Relaxed crystal structures

Os2AsP3 (Pm), relaxed in r2SCAN+rVV10:
{"group": "Pm", "cell": {"a": 5.176, "b": 2.956, "c": 5.976, "beta": 89.11}, "sites": [["Os", "1a", 0, 0, 0.995], ["Os", "1b", 0.5159, 0.5, 0.5082], ["As", "1a", 0.1655, 0, 0.3753], ["P", "1a", 0.8319, 0, 0.6379], ["P", "1b", 0.3408, 0.5, 0.8762], ["P", "1b", 0.6683, 0.5, 0.1304]]}

Fe2AsP3 (Pm), relaxed in r2SCAN+rVV10:
{"group": "Pm", "cell": {"a": 5.003, "b": 2.75, "c": 5.707, "beta": 89.32}, "sites": [["Fe", "1a", 0, 0, 0.995], ["Fe", "1b", 0.516, 0.5, 0.5087], ["As", "1a", 0.1745, 0, 0.3715], ["P", "1a", 0.8244, 0, 0.6417], ["P", "1b", 0.3329, 0.5, 0.8724], ["P", "1b", 0.6763, 0.5, 0.1334]]}

Ir2AsP3 (P21), relaxed in r2SCAN+rVV10:
{"group": "P2_1", "cell": {"a": 5.832, "b": 5.868, "c": 5.949, "beta": 112.06}, "sites": [["Ir", "2a", 0.2631, -0.0059, 0.0469], ["Ir", "2a", 0.7286, 0, 0.4655], ["As", "2a", 0.3334, 0.3752, 0.9401], ["P", "2a", 0.6664, 0.6228, 0.5612], ["P", "2a", 0.1534, 0.6231, 0.1268], ["P", "2a", 0.8415, 0.3805, 0.3786]]}

Os3AsP5 (Pmn21), relaxed in r2SCAN+rVV10:
{"group": "Pmn2_1", "cell": {"a": 8.848, "b": 5.147, "c": 5.951}, "sites": [["Os", "2a", 0, 0.7442, 0.994], ["Os", "4b", 0.3304, 0.7448, 0.0035], ["As", "2a", 0, 0.907, 0.3745], ["P", "4b", 0.3333, 0.9151, 0.3743], ["P", "2a", 0, 0.5742, 0.6356], ["P", "4b", 0.3336, 0.588, 0.6289]]}

B5AsP4 (I-4), relaxed in r2SCAN+rVV10:
{"group": "I-4", "cell": {"a": 7.238, "c": 4.579}, "sites": [["As", "2a", 0, 0, 0], ["P", "8g", 0.1982, 0.4003, 0.001], ["B", "8g", 0.1038, 0.2065, 0.2609], ["B", "2d", 0, 0.5, 0.75]]}

B4AsP3 (P63mc), relaxed in r2SCAN+rVV10:
{"group": "P6_3mc", "cell": {"a": 6.458, "c": 5.357}, "sites": [["As", "2b", "1/3", "2/3", 0.375], ["P", "6c", 0.8349, 0.1651, 0.3755], ["B", "2b", "1/3", "2/3", 0.9885], ["B", "6c", 0.8383, 0.1617, 0.0057]]}

Pt2AsP3 (R-3), relaxed in r2SCAN+rVV10:
{"group": "R-3", "cell": {"a": 8.236, "c": 9.887}, "sites": [["Pt", "3a", 0, 0, 0], ["Pt", "9e", 0.5, 0, 0], ["As", "6c", 0, 0, 0.3821], ["P", "18f", 0.5734, 0.6457, 0.5373]]}

Pt2AsP3 (Pm), relaxed in r2SCAN+rVV10:
{"group": "Pm", "cell": {"a": 4.599, "b": 3.73, "c": 5.795, "beta": 89.03}, "sites": [["Pt", "1a", 0, 0, 0.995], ["Pt", "1b", 0.515, 0.5, 0.5062], ["As", "1a", 0.2014, 0, 0.385], ["P", "1a", 0.8025, 0, 0.6231], ["P", "1b", 0.3102, 0.5, 0.888], ["P", "1b", 0.6961, 0.5, 0.114]]}

B5AsP4 (C2221), relaxed in r2SCAN+rVV10:
{"group": "C222_1", "cell": {"a": 22.887, "b": 4.579, "c": 4.578}, "sites": [["As", "4a", 0.85, 0, 0], ["P", "4a", 0.0496, 0, 0], ["P", "4a", 0.25, 0, 0], ["P", "4a", 0.4509, 0, 0], ["P", "4a", 0.6493, 0, 0], ["B", "4b", 0, 0.2468, 0.25], ["B", "8c", 0.2011, 0.2594, 0.2403], ["B", "8c", 0.4018, 0.2424, 0.257]]}

B5AsP4 (I-4m2), relaxed in r2SCAN+rVV10:
{"group": "I-4m2", "cell": {"a": 3.237, "c": 22.907}, "sites": [["As", "2a", 0, 0, 0], ["P", "4e", 0, 0, 0.2008], ["P", "4e", 0, 0, 0.3978], ["B", "4f", 0, 0.5, 0.0537], ["B", "4f", 0, 0.5, 0.8484], ["B", "2c", 0, 0.5, 0.25]]}
